Relaxed structures from a DFT study of the aqueous cleavage of the Ge-H bond of GeH(GeH3)2-H (a cluster model of germanium) by HF; 4 further explicit waters

They can include metastable forms and fragments. Learned potentials proposed many of the starting structures.

The reactants' complex (1 F, 3 Ge, 17 H and 4 O atoms, singlet), relaxed in B3LYP-D4 in a continuum of water:
25
pbc="F F F"
Ge -1.392 -0.582 -2.688
Ge -1.145 -1.498 -0.442
Ge -2.378 -0.189 1.201
H 0.351 -1.548 -0.074
F 3.36 -0.688 0.156
O 1.733 -0.785 2.369
O 0.4 2.052 -0.454
O 2.191 0.468 -1.595
O 0.68 1.744 2.235
H -0.172 -0.937 -3.566
H -2.659 -1.133 -3.374
H -1.508 0.956 -2.638
H -1.663 -2.955 -0.424
H -3.869 -0.591 1.192
H -2.291 1.316 0.876
H -1.831 -0.408 2.628
H 2.848 -0.205 -0.602
H 1.004 -1.373 2.115
H 2.332 -0.795 1.592
H -0.501 1.77 -0.676
H 0.466 1.945 0.531
H 1.481 1.05 -1.183
H 1.72 -0.158 -2.168
H 1.037 0.825 2.337
H -0.194 1.718 2.652

The products' complex (1 F, 3 Ge, 17 H and 4 O atoms, singlet), relaxed in B3LYP-D4 in a continuum of water:
25
pbc="F F F"
Ge -0.836 1.382 1.316
Ge 0.139 2.097 -0.809
Ge 2.331 1.218 -1.445
H 2.118 3.782 0.9
F -0.994 1.351 -2.061
O -2.763 -1.882 0.315
O 1.087 -2.145 -0.131
O -1.037 -1.41 -1.752
O -0.703 -2.903 1.821
H -0.155 0.093 1.8
H -0.648 2.49 2.369
H -2.342 1.128 1.108
H -0.059 3.597 -1.113
H 2.936 0.45 -0.256
H 2.147 0.258 -2.634
H 3.277 2.365 -1.845
H 1.604 -1.399 0.21
H 2.135 3.138 1.307
H -3 -1.017 0.686
H -0.213 -1.598 -1.242
H 0.521 -2.435 0.627
H -2.2 -1.669 -0.474
H -1.02 -0.449 -1.926
H -0.817 -3.863 1.888
H -1.507 -2.579 1.342
